Relaxed structures: Fm-3m Al(111) on I41md TaAs(001)

5 cells of Al(111) on 3 of TaAs(001), with [1-21] along [1-10]; the film is strained by +3.7% and −0.2% in the plane and −1.1% along its normal. The learned potential PET-MAD placed the film on the substrate, for up to three pairs of terminations. DFT then relaxed up to 6 Å on each side of the interface, with the rest of the substrate held and the rest of the film rigid, and the same atoms of each slab alone.

The interface (Al30As12Ta12), relaxed in r2SCAN+rVV10:
54
Lattice="3.4374 3.4374 0 -6.8749 3.4374 0 0 0 38.4" pbc="T T F"
As 0.003 1.709 7.571
As -3.434 5.146 7.571
As 0.003 5.146 7.571
Ta -5.15 3.426 8.528
Ta -1.712 3.426 8.528
Ta 1.725 3.426 8.528
As -6.871 3.435 10.533
As -3.433 3.435 10.533
As 0.004 3.435 10.533
Ta -1.715 1.717 11.515
Ta -5.152 5.155 11.515
Ta -1.715 5.155 11.515
As -5.164 3.427 13.455
As -1.72 3.438 13.452
As 1.719 3.438 13.457
Ta -3.439 1.72 14.421
Ta 0.001 1.719 14.4
Ta -3.448 5.144 14.417
As -1.677 1.764 16.365
As -5.188 5.112 16.368
As -1.744 5.126 16.376
Ta -3.467 3.397 17.292
Ta 3.386 3.395 17.282
Ta 0.064 3.489 17.288
Al -1.003 2.532 19.545
Al -5.584 3.949 19.543
Al -3 4.808 19.529
Al 1.792 3.284 19.592
Al -0.217 5.26 19.576
Al -4.588 5.102 21.828
Al -1.829 5.786 21.824
Al -0.446 0.975 21.862
Al -2.523 3.044 21.863
Al 0.216 3.715 21.882
Al -2.003 1.475 24.176
Al 0.747 2.163 24.176
Al -4.066 3.538 24.176
Al -1.316 4.225 24.176
Al -3.378 6.288 24.176
Al -3.607 1.933 26.448
Al -0.858 2.621 26.448
Al 1.892 3.308 26.448
Al -5.67 3.996 26.448
Al -2.92 4.683 26.448
Al -0.381 1.031 28.713
Al -2.444 3.094 28.713
Al 0.306 3.781 28.713
Al -4.506 5.156 28.713
Al -1.756 5.844 28.713
Al -1.981 1.503 31.009
Al 0.769 2.191 31.009
Al -4.044 3.566 31.009
Al -1.294 4.253 31.009
Al -3.356 6.315 31.009

The strained slab of Fm-3m Al(111) alone (Al30), relaxed in r2SCAN+rVV10:
30
Lattice="3.4374 3.4374 0 -6.8749 3.4374 0 0 0 25.6" pbc="T T F"
Al -3.73 1.884 7.011
Al -0.981 2.572 7.011
Al 1.769 3.259 7.011
Al -5.793 3.947 7.011
Al -3.043 4.634 7.011
Al -0.493 0.989 9.312
Al -2.555 3.051 9.312
Al 0.195 3.739 9.312
Al -4.618 5.114 9.312
Al -1.868 5.801 9.312
Al -2.07 1.447 11.663
Al 0.68 2.135 11.663
Al -4.132 3.51 11.663
Al -1.382 4.197 11.663
Al -3.445 6.26 11.663
Al -3.674 1.906 13.935
Al -0.924 2.593 13.935
Al 1.826 3.281 13.935
Al -5.736 3.968 13.935
Al -2.986 4.655 13.935
Al -0.448 1.003 16.201
Al -2.51 3.066 16.201
Al 0.24 3.753 16.201
Al -4.573 5.128 16.201
Al -1.823 5.816 16.201
Al -2.047 1.475 18.496
Al 0.702 2.163 18.496
Al -4.11 3.538 18.496
Al -1.36 4.225 18.496
Al -3.422 6.288 18.496
